Relaxed point defects in CuCNS (R3m)

Each is one defect in a periodic cell, named by the atoms that it adds and removes. Nearby atoms may have rearranged, and its site needn't be the most stable one. Unless it was free, the lattice is the bulk crystal's, which may come from another functional.

O in place of one N atom (C12Cu12N11OS12, charge +1), loosely relaxed in r2SCAN:
48
Lattice="-7.5766 2.1872 -5.4589 -1.8942 -7.6552 -5.4589 -9.4708 1.0936 5.4589" pbc="T T T"
O -9.415 -5.418 -8.973
C -9.448 -5.45 -7.802
S -9.492 -5.482 -6.237
S -5.685 -5.502 -6.188
S -11.375 -2.19 -6.177
S -7.606 -2.188 -6.194
Cu -13.284 -1.118 -5.452
Cu -15.128 -4.372 -5.431
Cu -3.824 -4.372 -5.423
Cu -11.544 -4.288 -5.41
Cu -7.449 -4.293 -5.43
Cu -9.494 -1.092 -5.423
Cu -5.7 -1.12 -5.441
N -11.285 -4.384 -3.556
N -7.604 -4.392 -3.566
N -15.115 -4.346 -3.555
N -17.015 -1.085 -3.562
N -13.25 -1.094 -3.571
N -5.687 -1.054 -3.561
N -11.318 2.206 -3.562
N -3.743 -4.389 -3.546
N -9.411 -1.054 -3.549
C -15.137 -4.365 -2.385
C -11.324 -4.377 -2.386
C -7.607 -4.393 -2.395
C -3.774 -4.389 -2.376
C -17.041 -1.095 -2.392
C -13.277 -1.107 -2.401
C -9.444 -1.076 -2.379
C -5.701 -1.083 -2.39
C -11.352 2.19 -2.392
S -11.368 -4.352 -0.73
S -7.601 -4.385 -0.742
S -13.314 -1.123 -0.744
S -9.512 -1.088 -0.723
S -5.668 -1.118 -0.73
S -1.956 -1.115 -0.739
S -15.123 2.177 -0.716
S -11.369 2.163 -0.735
Cu -9.477 -3.273 0.021
Cu -11.434 -0.023 0.007
Cu -3.809 -0.024 0.023
Cu -7.605 -0.182 0.056
N -11.373 -0.008 1.888
N -7.534 0.081 1.917
C -11.389 -0.018 3.058
C -7.55 0.044 3.087
Cu -9.488 1.083 5.133

O in place of one N atom (C12Cu12N11OS12, charge -1), loosely relaxed in r2SCAN:
48
Lattice="-7.5766 2.1872 -5.4589 -1.8942 -7.6552 -5.4589 -9.4708 1.0936 5.4589" pbc="T T T"
O -9.616 -5.261 -9.174
C -8.893 -5.819 -8.404
S -9.587 -5.451 -6.326
S -5.736 -5.451 -6.172
S -11.433 -2.151 -6.181
S -7.628 -2.222 -6.179
Cu -7.797 -4.623 -5.392
Cu -15.171 -4.365 -5.411
Cu -11.309 -4.401 -5.423
Cu -3.84 -4.397 -5.418
Cu -5.727 -1.179 -5.422
Cu -9.521 -1.109 -5.421
N -7.538 -4.352 -3.55
N -11.491 -4.215 -3.564
N -13.265 -1.052 -3.563
N -11.352 2.205 -3.567
N -15.031 -4.307 -3.531
N -3.774 -4.327 -3.541
N -5.618 -1.241 -3.549
N -17.072 -1.081 -3.543
N -9.438 -1.038 -3.533
C -7.579 -4.359 -2.378
C -15.108 -4.341 -2.362
C -11.457 -4.271 -2.394
C -3.804 -4.32 -2.369
C -5.668 -1.166 -2.381
C -17.089 -1.083 -2.37
C -13.276 -1.088 -2.393
C -9.469 -1.066 -2.361
C -11.394 2.187 -2.395
S -1.984 -1.117 -0.751
S -11.409 -4.36 -0.742
S -7.635 -4.372 -0.723
S -13.28 -1.117 -0.742
S -9.476 -1.084 -0.711
S -5.752 -1.072 -0.735
S -15.166 2.14 -0.663
S -11.421 2.184 -0.746
Cu -9.54 -3.257 0.024
Cu -5.754 -3.246 0.02
Cu -11.386 -0.012 0.004
Cu -3.865 0.014 0.008
Cu -7.522 0.264 0.121
N -11.394 0.002 1.884
N -7.488 -0.065 1.966
C -7.531 -0.064 3.138
C -11.422 -0.014 3.055
Cu -9.539 1.06 5.198

O in place of one N atom (C12Cu12N11OS12, atomic moments summing to 0.6 μB), loosely relaxed in r2SCAN:
48
Lattice="-7.5766 2.1872 -5.4589 -1.8942 -7.6552 -5.4589 -9.4708 1.0936 5.4589" pbc="T T T"
O -9.227 -5.333 -8.995
C -9.811 -5.671 -7.988
S -9.482 -5.466 -6.298
S -5.673 -5.486 -6.183
S -11.38 -2.231 -6.162
S -7.582 -2.176 -6.189
Cu -7.616 -4.397 -5.48
Cu -11.327 -4.484 -5.429
Cu -15.14 -4.367 -5.427
Cu -3.798 -4.369 -5.414
Cu -13.277 -1.109 -5.446
Cu -9.494 -1.11 -5.42
Cu -5.694 -1.11 -5.418
N -7.568 -4.367 -3.593
N -17 -1.073 -3.556
N -13.245 -1.084 -3.558
N -11.319 -4.373 -3.546
N -3.743 -4.368 -3.528
N -15.097 -4.328 -3.549
N -9.431 -1.088 -3.538
N -5.663 -1.062 -3.536
N -11.35 2.214 -3.548
C -15.121 -4.356 -2.378
C -11.35 -4.38 -2.375
C -7.582 -4.373 -2.422
C -3.77 -4.38 -2.357
C -17.03 -1.078 -2.385
C -13.262 -1.098 -2.387
C -9.461 -1.086 -2.367
C -5.689 -1.077 -2.365
C -11.363 2.188 -2.377
S -7.591 -4.384 -0.765
S -11.374 -4.373 -0.716
S -13.282 -1.096 -0.73
S -9.469 -1.09 -0.711
S -5.723 -1.087 -0.711
S -1.939 -1.108 -0.7
S -15.139 2.173 -0.705
S -11.371 2.178 -0.722
Cu -9.481 -3.286 0.023
Cu -11.379 -0.021 0.042
Cu -3.827 -0.01 0.028
Cu -7.631 0.097 0.048
N -11.354 0.006 1.929
N -7.54 0.052 1.927
C -11.372 -0.006 3.1
C -7.559 0.025 3.098
Cu -9.499 1.071 5.355

O in place of one N atom (C12Cu12N11OS12, charge +1), relaxed in HSE06:
48
Lattice="-7.5766 2.1872 -5.4589 -1.8942 -7.6552 -5.4589 -9.4708 1.0936 5.4589" pbc="T T T"
O -9.404 -5.412 -8.923
C -9.443 -5.442 -7.766
S -9.482 -5.48 -6.203
S -5.686 -5.504 -6.198
S -11.378 -2.173 -6.193
S -7.61 -2.172 -6.198
Cu -3.82 -4.381 -5.451
Cu -13.284 -1.11 -5.457
Cu -5.708 -1.116 -5.451
Cu -15.137 -4.366 -5.45
Cu -11.565 -4.282 -5.413
Cu -7.403 -4.275 -5.421
Cu -9.497 -1.101 -5.442
N -13.251 -1.092 -3.554
N -15.125 -4.352 -3.549
N -11.277 -4.366 -3.543
N -7.603 -4.39 -3.548
N -3.757 -4.405 -3.547
N -17.015 -1.088 -3.549
N -9.422 -1.057 -3.542
N -5.692 -1.051 -3.547
N -11.307 2.209 -3.541
C -15.144 -4.371 -2.389
C -7.602 -4.388 -2.388
C -3.784 -4.395 -2.387
C -11.317 -4.348 -2.383
C -17.04 -1.092 -2.389
C -13.279 -1.106 -2.394
C -9.458 -1.077 -2.382
C -5.697 -1.08 -2.387
C -11.341 2.193 -2.381
S -7.59 -4.383 -0.74
S -11.367 -4.331 -0.733
S -13.306 -1.12 -0.743
S -9.523 -1.09 -0.732
S -5.685 -1.111 -0.735
S -1.939 -1.122 -0.743
S -11.39 2.142 -0.73
S -15.114 2.167 -0.733
Cu -9.46 -3.269 0.01
Cu -7.598 -0.228 0.048
Cu -11.441 -0.042 0.002
Cu -3.81 -0.022 0.018
N -11.396 -0.012 1.903
N -7.525 0.071 1.917
C -11.41 -0.022 3.063
C -7.53 0.031 3.076
Cu -9.492 1.079 5.041

O in place of one N atom (C12Cu12N11OS12, atomic moments summing to 0.6 μB), loosely relaxed in HSE06:
48
Lattice="-7.5766 2.1872 -5.4589 -1.8942 -7.6552 -5.4589 -9.4708 1.0936 5.4589" pbc="T T T"
O -9.194 -5.312 -8.973
C -9.778 -5.649 -7.979
S -9.472 -5.476 -6.308
S -5.683 -5.478 -6.193
S -11.39 -2.229 -6.172
S -7.586 -2.176 -6.192
Cu -7.61 -4.387 -5.5
Cu -11.332 -4.472 -5.439
Cu -15.152 -4.361 -5.447
Cu -3.809 -4.38 -5.427
Cu -13.276 -1.099 -5.446
Cu -9.504 -1.134 -5.429
Cu -5.693 -1.108 -5.427
N -7.57 -4.369 -3.582
N -11.315 -4.37 -3.533
N -3.751 -4.377 -3.522
N -15.104 -4.335 -3.542
N -16.996 -1.073 -3.542
N -13.24 -1.082 -3.535
N -9.438 -1.092 -3.524
N -5.663 -1.063 -3.52
N -11.345 2.21 -3.527
C -15.128 -4.36 -2.382
C -11.344 -4.372 -2.372
C -7.581 -4.374 -2.421
C -3.778 -4.389 -2.361
C -17.025 -1.077 -2.381
C -13.255 -1.092 -2.374
C -9.464 -1.089 -2.363
C -5.688 -1.077 -2.359
C -11.356 2.188 -2.366
S -7.584 -4.377 -0.769
S -11.374 -4.363 -0.723
S -13.271 -1.105 -0.724
S -9.487 -1.098 -0.716
S -5.731 -1.089 -0.711
S -1.932 -1.117 -0.702
S -15.146 2.177 -0.72
S -11.377 2.173 -0.718
Cu -9.462 -3.288 0.012
Cu -11.383 -0.011 0.035
Cu -3.838 -0.005 0.027
Cu -7.644 0.079 0.022
N -11.349 0.008 1.944
N -7.547 0.043 1.928
C -11.368 -0.003 3.105
C -7.563 0.017 3.089
Cu -9.498 1.077 5.339

O in place of one N atom (C12Cu12N11OS12, charge -1), loosely relaxed in HSE06:
48
Lattice="-7.5766 2.1872 -5.4589 -1.8942 -7.6552 -5.4589 -9.4708 1.0936 5.4589" pbc="T T T"
O -9.669 -5.228 -9.168
C -8.932 -5.803 -8.435
S -9.586 -5.456 -6.39
S -5.738 -5.448 -6.174
S -11.427 -2.166 -6.18
S -7.62 -2.238 -6.173
Cu -11.305 -4.424 -5.453
Cu -7.819 -4.579 -5.404
Cu -15.176 -4.37 -5.424
Cu -3.839 -4.396 -5.427
Cu -5.729 -1.172 -5.427
Cu -9.504 -1.139 -5.422
N -11.471 -4.208 -3.565
N -15.06 -4.323 -3.519
N -7.536 -4.349 -3.528
N -3.773 -4.331 -3.524
N -5.624 -1.224 -3.526
N -17.075 -1.093 -3.521
N -13.267 -1.061 -3.541
N -9.437 -1.043 -3.513
N -11.346 2.205 -3.548
C -7.58 -4.359 -2.367
C -15.127 -4.349 -2.359
C -11.438 -4.259 -2.405
C -3.804 -4.327 -2.363
C -5.675 -1.151 -2.368
C -17.088 -1.1 -2.358
C -13.271 -1.089 -2.381
C -9.458 -1.064 -2.35
C -11.381 2.195 -2.387
S -11.4 -4.35 -0.759
S -1.977 -1.13 -0.758
S -7.626 -4.374 -0.717
S -13.268 -1.106 -0.735
S -9.46 -1.079 -0.706
S -5.755 -1.074 -0.728
S -15.168 2.139 -0.672
S -11.409 2.2 -0.743
Cu -9.522 -3.26 0.026
Cu -5.74 -3.25 0.012
Cu -11.366 0.014 -0.015
Cu -3.857 0.013 0.003
Cu -7.556 0.256 0.101
N -11.395 -0.002 1.893
N -7.502 -0.083 1.973
C -7.538 -0.076 3.135
C -11.428 -0.023 3.054
Cu -9.525 1.076 5.168

One N vacancy (C12Cu12N11S12, charge -1, atomic moments summing to 1.1 μB), relaxed in r2SCAN:
47
Lattice="-7.5766 2.1872 -5.4589 -1.8942 -7.6552 -5.4589 -9.4708 1.0936 5.4589" pbc="T T T"
Cu -9.248 -5.382 -10.253
C -9.418 -5.485 -8.411
S -9.472 -5.47 -6.716
S -5.689 -5.484 -6.184
S -11.382 -2.244 -6.178
S -7.596 -2.207 -6.194
Cu -11.116 -4.546 -5.458
Cu -7.789 -4.525 -5.549
Cu -15.15 -4.363 -5.428
Cu -3.774 -4.41 -5.427
Cu -9.497 -1.101 -5.411
Cu -5.732 -1.08 -5.434
N -7.644 -4.422 -3.66
N -11.219 -4.485 -3.556
N -16.974 -1.054 -3.556
N -13.254 -1.097 -3.571
N -15.056 -4.32 -3.545
N -3.754 -4.334 -3.541
N -9.463 -1.118 -3.525
N -5.655 -1.098 -3.543
N -11.39 2.197 -3.529
C -7.619 -4.404 -2.487
C -11.298 -4.464 -2.384
C -15.099 -4.364 -2.375
C -3.77 -4.376 -2.37
C -17.025 -1.068 -2.385
C -13.27 -1.101 -2.399
C -9.485 -1.096 -2.354
C -5.697 -1.089 -2.372
C -11.379 2.175 -2.357
S -7.598 -4.381 -0.827
S -11.375 -4.444 -0.719
S -13.287 -1.108 -0.745
S -9.487 -1.088 -0.702
S -5.754 -1.081 -0.721
S -1.906 -1.096 -0.674
S -15.19 2.212 -0.697
S -11.349 2.179 -0.706
Cu -9.502 -3.307 0.019
Cu -5.703 -3.299 -0.006
Cu -3.827 -0.032 0.041
Cu -7.678 0.321 0.024
Cu -11.399 -0.017 0.072
N -7.66 0.211 1.926
N -11.377 0 1.962
C -11.404 -0.021 3.135
C -7.639 0.121 3.098

One N vacancy (C12Cu12N11S12, charge -2, atomic moments summing to 0.5 μB), loosely relaxed in r2SCAN:
47
Lattice="-7.5766 2.1872 -5.4589 -1.8942 -7.6552 -5.4589 -9.4708 1.0936 5.4589" pbc="T T T"
Cu -8.971 -5.298 -10.031
C -8.832 -5.531 -8.218
S -9.325 -5.542 -6.606
S -5.686 -5.484 -6.201
S -11.353 -2.33 -6.184
S -7.586 -2.213 -6.197
Cu -7.722 -4.473 -5.457
Cu -13.213 -1.165 -5.47
Cu -5.69 -1.15 -5.475
Cu -11.005 -4.595 -5.4
Cu -3.734 -4.457 -5.419
Cu -15.209 -4.351 -5.431
Cu -9.512 -1.105 -5.437
N -7.576 -4.367 -3.584
N -14.988 -4.314 -3.557
N -11.299 -4.228 -3.576
N -5.601 -1.214 -3.593
N -13.217 -1.138 -3.58
N -9.438 -1.11 -3.554
N -17.006 -1.04 -3.558
N -3.77 -4.354 -3.542
C -15.108 -4.356 -2.391
C -7.595 -4.38 -2.411
C -3.767 -4.408 -2.371
C -11.414 -4.182 -2.398
C -5.61 -1.222 -2.421
C -17.036 -1.078 -2.387
C -13.234 -1.147 -2.407
C -9.467 -1.124 -2.382
C -11.493 2.186 -2.444
S -7.607 -4.374 -0.757
S -5.682 -1.182 -0.783
S -13.237 -1.141 -0.76
S -11.448 2.217 -0.802
S -11.439 -4.576 -0.734
S -9.479 -1.189 -0.734
S -1.919 -1.131 -0.746
S -15.227 2.176 -0.618
Cu -9.63 -3.435 0.033
Cu -3.82 -0.044 -0.04
Cu -11.188 0.108 0.034
Cu -8.377 0.649 0.235
N -3.876 0.009 1.842
N -11.403 0.004 1.898
N -7.979 0.296 2.039
C -11.454 -0.055 3.072
C -7.808 0.153 3.195

One N vacancy (C12Cu12N11S12, charge -3), loosely relaxed in r2SCAN:
47
Lattice="-7.5766 2.1872 -5.4589 -1.8942 -7.6552 -5.4589 -9.4708 1.0936 5.4589" pbc="T T T"
Cu -9.297 -4.764 -9.59
C -9.284 -5.859 -8.171
S -9.326 -5.774 -6.538
S -11.462 -2.241 -6.256
S -5.743 -5.487 -6.188
S -7.547 -2.168 -6.154
Cu -13.34 -1.152 -5.456
Cu -9.547 -1.182 -5.455
Cu -15.142 -4.46 -5.435
Cu -7.773 -4.426 -5.433
Cu -10.243 -4.273 -5.325
N -11.225 -3.795 -3.842
N -7.439 -4.385 -3.554
N -3.904 -4.07 -3.588
N -5.571 -1.16 -3.58
N -9.423 -1.066 -3.574
N -13.408 -0.904 -3.59
N -11.411 2.157 -3.59
N -15.146 -4.398 -3.545
C -11.654 -3.267 -2.882
C -15.189 -4.413 -2.372
C -7.494 -4.437 -2.379
C -3.919 -4.142 -2.416
C -9.461 -1.089 -2.403
C -5.688 -1.119 -2.415
C -13.348 -1.033 -2.427
C -11.432 2.112 -2.416
C -16.964 -0.938 -2.333
S -13.285 -1.237 -0.797
S -9.513 -1.227 -0.762
S -5.768 -1.16 -0.773
S -2.072 -1.21 -0.822
S -15.124 2.083 -0.754
S -11.361 2.093 -0.778
S -7.63 -4.456 -0.741
S -11.484 -4.95 -0.572
Cu -11.403 -0.105 -0.054
Cu -15.043 -0.046 0.008
Cu -7.688 -0.036 0.025
Cu -3.878 -0.03 -0.02
Cu -12.91 -3.475 0.131
Cu -10.061 -3.602 0.31
N -11.41 -0.045 1.834
N -7.574 -0.071 1.895
N -9.38 -3.044 1.953
C -11.511 -0.099 3.003
C -7.515 -0.109 3.068

One interstitial H atom (C12Cu12HN12S12, charge -1), loosely relaxed in r2SCAN:
49
Lattice="-7.5766 2.1872 -5.4589 -1.8942 -7.6552 -5.4589 -9.4708 1.0936 5.4589" pbc="T T T"
N -9.415 -5.44 -9.063
C -9.456 -5.458 -7.892
S -9.495 -5.474 -6.235
S -5.709 -5.496 -6.194
S -11.385 -2.211 -6.197
S -7.621 -2.196 -6.203
Cu -11.403 -4.404 -5.452
Cu -7.6 -4.394 -5.46
Cu -5.722 -1.104 -5.457
Cu -15.183 -4.389 -5.432
Cu -3.813 -4.405 -5.448
Cu -13.28 -1.11 -5.448
Cu -9.568 -0.97 -5.407
N -7.56 -4.365 -3.575
N -3.776 -4.417 -3.562
N -15.14 -4.323 -3.554
N -11.322 -4.328 -3.573
N -9.403 -1.177 -3.551
N -17.009 -1.113 -3.564
N -13.242 -1.083 -3.557
N -5.711 -1.072 -3.569
H -3.227 -1.878 -2.684
C -11.351 -4.351 -2.403
C -7.579 -4.376 -2.404
C -3.802 -4.413 -2.389
C -15.155 -4.345 -2.382
C -9.425 -1.164 -2.378
C -17.034 -1.112 -2.392
C -13.272 -1.105 -2.385
C -5.729 -1.092 -2.397
C -11.421 2.257 -2.385
S -11.377 -4.398 -0.752
S -7.6 -4.386 -0.751
S -1.914 -1.117 -0.805
S -13.259 -1.098 -0.729
S -9.494 -1.109 -0.727
S -5.731 -1.101 -0.745
S -15.169 2.184 -0.744
S -11.404 2.167 -0.734
Cu -9.509 -3.29 0.013
Cu -3.749 -0.146 0.043
Cu -0.116 -0.089 -0.029
Cu -7.625 0.01 0.017
Cu -11.366 -0.01 0.068
N -7.504 0.035 1.894
N -3.848 0.098 1.901
N -11.021 0.201 1.915
C -11.75 -0.225 2.815
C -7.537 0.009 3.064

One interstitial H atom (C12Cu12HN12S12, charge +1), loosely relaxed in HSE06:
49
Lattice="-7.5766 2.1872 -5.4589 -1.8942 -7.6552 -5.4589 -9.4708 1.0936 5.4589" pbc="T T T"
H -7.793 -5.206 -9.195
N -8.802 -5.331 -9.013
C -9.162 -5.401 -7.857
S -9.628 -5.494 -6.36
S -5.705 -5.516 -6.211
S -11.42 -2.161 -6.2
S -7.641 -2.224 -6.204
Cu -15.193 -4.418 -5.478
Cu -7.568 -4.383 -5.472
Cu -3.822 -4.408 -5.457
Cu -5.736 -1.164 -5.466
Cu -11.571 -4.274 -5.418
Cu -9.51 -1.123 -5.435
N -7.678 -4.474 -3.584
N -15.228 -4.363 -3.56
N -3.79 -4.431 -3.553
N -17.019 -1.104 -3.555
N -13.286 -1.1 -3.555
N -5.707 -1.078 -3.562
N -11.315 -4.404 -3.54
N -9.469 -1.093 -3.532
N -11.366 2.197 -3.523
C -15.189 -4.388 -2.396
C -11.345 -4.409 -2.379
C -7.654 -4.446 -2.424
C -3.817 -4.405 -2.393
C -17.061 -1.115 -2.395
C -13.291 -1.118 -2.395
C -9.502 -1.1 -2.372
C -5.72 -1.092 -2.401
C -11.385 2.174 -2.363
S -7.617 -4.416 -0.774
S -15.173 2.117 -0.79
S -11.38 -4.382 -0.73
S -13.309 -1.132 -0.743
S -9.535 -1.1 -0.721
S -5.729 -1.106 -0.748
S -1.939 -1.121 -0.676
S -11.408 2.126 -0.71
Cu -9.474 -3.286 0
Cu -5.761 -3.293 -0.002
Cu -7.629 -0.043 -0.031
Cu -3.85 -0.05 0.032
Cu -11.445 -0.063 0.063
N -7.594 0.117 1.864
N -11.376 0.001 1.968
C -7.598 0.037 3.022
C -11.376 0 3.129
Cu -9.516 1.064 5.397

One interstitial H atom (C12Cu12HN12S12, atomic moments summing to 0.8 μB), loosely relaxed in HSE06:
49
Lattice="-7.5766 2.1872 -5.4589 -1.8942 -7.6552 -5.4589 -9.4708 1.0936 5.4589" pbc="T T T"
N -9.484 -5.475 -9.099
C -9.479 -5.472 -7.937
S -9.472 -5.462 -6.284
S -5.696 -5.494 -6.195
S -11.38 -2.21 -6.193
S -7.6 -2.187 -6.198
Cu -15.184 -4.37 -5.455
Cu -11.346 -4.402 -5.47
Cu -7.594 -4.381 -5.467
Cu -3.8 -4.405 -5.456
Cu -5.711 -1.096 -5.452
Cu -9.516 -1.025 -5.455
Cu -13.268 -1.096 -5.417
N -11.306 -4.367 -3.567
N -7.563 -4.368 -3.556
N -9.437 -1.107 -3.554
N -11.362 2.223 -3.55
N -15.134 -4.352 -3.545
N -3.783 -4.412 -3.545
N -17.017 -1.083 -3.548
N -13.198 -1.062 -3.506
N -5.711 -1.071 -3.543
H -3.335 -1.925 -2.596
C -2.388 -1.379 -2.515
C -15.148 -4.367 -2.384
C -11.338 -4.364 -2.407
C -7.567 -4.368 -2.395
C -3.802 -4.415 -2.382
C -17.036 -1.089 -2.387
C -9.453 -1.106 -2.393
C -5.725 -1.084 -2.38
C -11.371 2.212 -2.39
C -13.206 -1.067 -2.344
S -11.364 -4.365 -0.757
S -1.924 -1.109 -0.841
S -15.153 2.182 -0.757
S -7.577 -4.369 -0.744
S -13.237 -1.079 -0.69
S -9.456 -1.119 -0.743
S -5.699 -1.094 -0.732
S -11.377 2.213 -0.741
Cu -9.486 -3.304 0.006
Cu -3.753 -0.072 0.01
Cu -11.325 0.026 0.034
Cu -7.587 0.036 -0.015
N -7.541 0.049 1.893
N -11.282 0.052 1.896
C -7.554 0.017 3.054
Cu -9.554 1.046 5.351

One interstitial H atom (C12Cu12HN12S12, charge -1), relaxed in HSE06:
49
Lattice="-7.5766 2.1872 -5.4589 -1.8942 -7.6552 -5.4589 -9.4708 1.0936 5.4589" pbc="T T T"
N -9.435 -5.45 -9.059
C -9.462 -5.464 -7.898
S -9.488 -5.471 -6.244
S -5.711 -5.499 -6.197
S -11.391 -2.227 -6.201
S -7.622 -2.192 -6.195
Cu -11.398 -4.422 -5.46
Cu -7.594 -4.383 -5.462
Cu -3.809 -4.404 -5.464
Cu -5.718 -1.105 -5.461
Cu -15.184 -4.397 -5.449
Cu -13.267 -1.097 -5.435
Cu -9.568 -0.982 -5.437
N -7.562 -4.367 -3.55
N -3.799 -4.418 -3.55
N -11.313 -4.325 -3.558
N -15.159 -4.331 -3.543
N -9.418 -1.194 -3.549
N -17.01 -1.119 -3.542
N -13.23 -1.079 -3.521
N -5.722 -1.082 -3.549
H -3.189 -1.85 -2.748
C -15.168 -4.357 -2.382
C -11.349 -4.353 -2.398
C -7.574 -4.373 -2.389
C -3.817 -4.416 -2.388
C -9.442 -1.172 -2.387
C -17.038 -1.114 -2.381
C -13.249 -1.09 -2.359
C -5.732 -1.097 -2.387
C -11.42 2.253 -2.386
S -11.381 -4.393 -0.75
S -1.946 -1.123 -0.837
S -7.591 -4.387 -0.741
S -13.253 -1.089 -0.707
S -9.501 -1.122 -0.74
S -5.727 -1.096 -0.741
S -15.173 2.181 -0.748
S -11.408 2.177 -0.74
Cu -0.135 -0.075 -0.062
Cu -9.512 -3.3 0.011
Cu -3.747 -0.135 0.022
Cu -7.63 0.001 -0.004
Cu -11.354 0.009 0.075
N -7.505 0.023 1.902
N -3.849 0.098 1.91
N -10.967 0.231 1.932
C -11.716 -0.205 2.808
C -7.548 0.004 3.062

One interstitial H atom (C8Cu8HN8S8, net moment 0.9 μB), relaxed in r2SCAN with the lattice free:
33
Lattice="-3.78 -6.5933 -0.1021 -7.5602 -0.0001 0 0 17.415 -10.602" pbc="T T T"
Cu -9.418 13.945 -10.571
Cu -5.638 14.029 -10.613
Cu -7.542 17.297 -10.571
Cu -3.734 17.297 -10.571
N -7.558 10.829 -8.793
N -3.718 10.829 -8.793
N -1.858 13.934 -8.722
N -5.638 14.099 -8.731
H -5.639 9.204 -7.952
C -5.639 8.114 -7.864
C -9.418 7.581 -7.671
C -7.56 10.91 -7.63
C -3.717 10.91 -7.63
S -7.517 4.36 -6.075
S -3.76 4.36 -6.075
S -5.638 7.667 -6.091
S -1.858 7.671 -6.015
Cu -11.228 2.127 -5.381
Cu -7.609 2.127 -5.381
Cu -1.858 5.457 -5.338
Cu -5.638 5.56 -5.344
N -7.499 2.148 -3.5
N -3.777 2.148 -3.5
N -1.858 5.417 -3.45
N -5.638 5.414 -3.445
C -9.418 -1.213 -2.382
C -5.638 -1.176 -2.388
C -7.524 2.127 -2.337
C -3.752 2.127 -2.337
S -7.501 -4.506 -0.78
S -3.775 -4.506 -0.78
S -5.638 -1.186 -0.726
S -1.858 -1.246 -0.713

P in place of one C atom (C11Cu12N12PS12, atomic moments summing to 0.7 μB), loosely relaxed in HSE06:
48
Lattice="-7.5766 2.1872 -5.4589 -1.8942 -7.6552 -5.4589 -9.4708 1.0936 5.4589" pbc="T T T"
N -9.337 -5.384 -9.086
S -5.651 -5.483 -6.207
S -11.384 -2.206 -6.217
S -7.577 -2.154 -6.205
S -9.373 -5.42 -6.001
Cu -15.167 -4.369 -5.457
Cu -11.369 -4.444 -5.477
Cu -13.253 -1.087 -5.452
Cu -9.505 -1.118 -5.463
Cu -7.469 -4.312 -5.435
N -15.115 -4.353 -3.556
N -11.427 -4.257 -3.573
N -3.75 -4.339 -3.564
N -9.484 -1.172 -3.557
N -17.018 -1.078 -3.555
N -5.634 -1.076 -3.565
N -11.44 2.214 -3.559
N -7.418 -4.283 -3.526
N -13.201 -1.059 -3.55
C -15.13 -4.364 -2.396
C -3.779 -4.354 -2.404
C -11.398 -4.304 -2.414
C -7.501 -4.329 -2.369
C -9.494 -1.155 -2.396
C -17.032 -1.081 -2.395
C -13.226 -1.074 -2.389
C -5.657 -1.092 -2.405
P -8.244 1.813 -2.401
C -11.431 2.196 -2.398
S -11.368 -4.363 -0.768
S -5.702 -1.098 -0.759
S -15.135 2.178 -0.768
S -7.575 -4.371 -0.722
S -13.258 -1.094 -0.741
S -9.488 -1.115 -0.747
S -1.891 -1.095 -0.716
S -11.391 2.18 -0.749
Cu -13.251 -3.276 -0.004
Cu -9.48 -3.298 0.003
Cu -15.147 0.002 -0.006
Cu -11.372 -0.005 0.019
Cu -7.639 0.026 -0.017
Cu -3.82 -0.014 -0.006
Cu -17.033 3.275 -0.009
N -7.497 -0.114 1.886
N -11.307 0.028 1.929
C -7.527 -0.065 3.045
C -11.335 0.013 3.089

P in place of one C atom (C11Cu12N12PS12, charge -1), loosely relaxed in HSE06:
48
Lattice="-7.5766 2.1872 -5.4589 -1.8942 -7.6552 -5.4589 -9.4708 1.0936 5.4589" pbc="T T T"
N -9.016 -5.189 -9.091
S -5.669 -5.469 -6.201
S -11.4 -2.226 -6.219
S -7.57 -2.172 -6.201
S -9.418 -5.442 -6.057
Cu -11.352 -4.492 -5.452
Cu -9.507 -1.148 -5.466
Cu -5.684 -1.078 -5.453
Cu -15.194 -4.385 -5.45
Cu -7.569 -4.364 -5.423
Cu -13.247 -1.08 -5.443
Cu -7.626 2.166 -5.45
N -3.764 -4.321 -3.563
N -11.482 -4.219 -3.564
N -9.507 -1.218 -3.558
N -5.617 -1.097 -3.553
N -11.47 2.22 -3.559
N -15.081 -4.362 -3.549
N -7.36 -4.249 -3.512
N -17.002 -1.049 -3.549
N -13.19 -1.048 -3.54
P -8.12 1.858 -2.65
C -15.111 -4.369 -2.389
C -11.438 -4.268 -2.404
C -7.467 -4.311 -2.356
C -3.797 -4.348 -2.403
C -9.504 -1.166 -2.398
C -17.018 -1.062 -2.389
C -13.219 -1.067 -2.379
C -5.654 -1.106 -2.392
C -11.441 2.193 -2.399
S -11.377 -4.389 -0.763
S -9.489 -1.128 -0.752
S -5.724 -1.096 -0.751
S -15.176 2.186 -0.754
S -11.405 2.183 -0.753
S -7.577 -4.375 -0.712
S -13.256 -1.092 -0.733
S -1.92 -1.117 -0.717
Cu -13.249 -3.293 -0.003
Cu -9.499 -3.312 0.008
Cu -11.352 0.006 0.016
Cu -3.834 -0.003 -0.008
Cu -7.675 0.069 0.016
N -7.498 -0.181 1.904
N -11.321 0.018 1.93
C -7.525 -0.118 3.064
C -11.366 -0.008 3.091
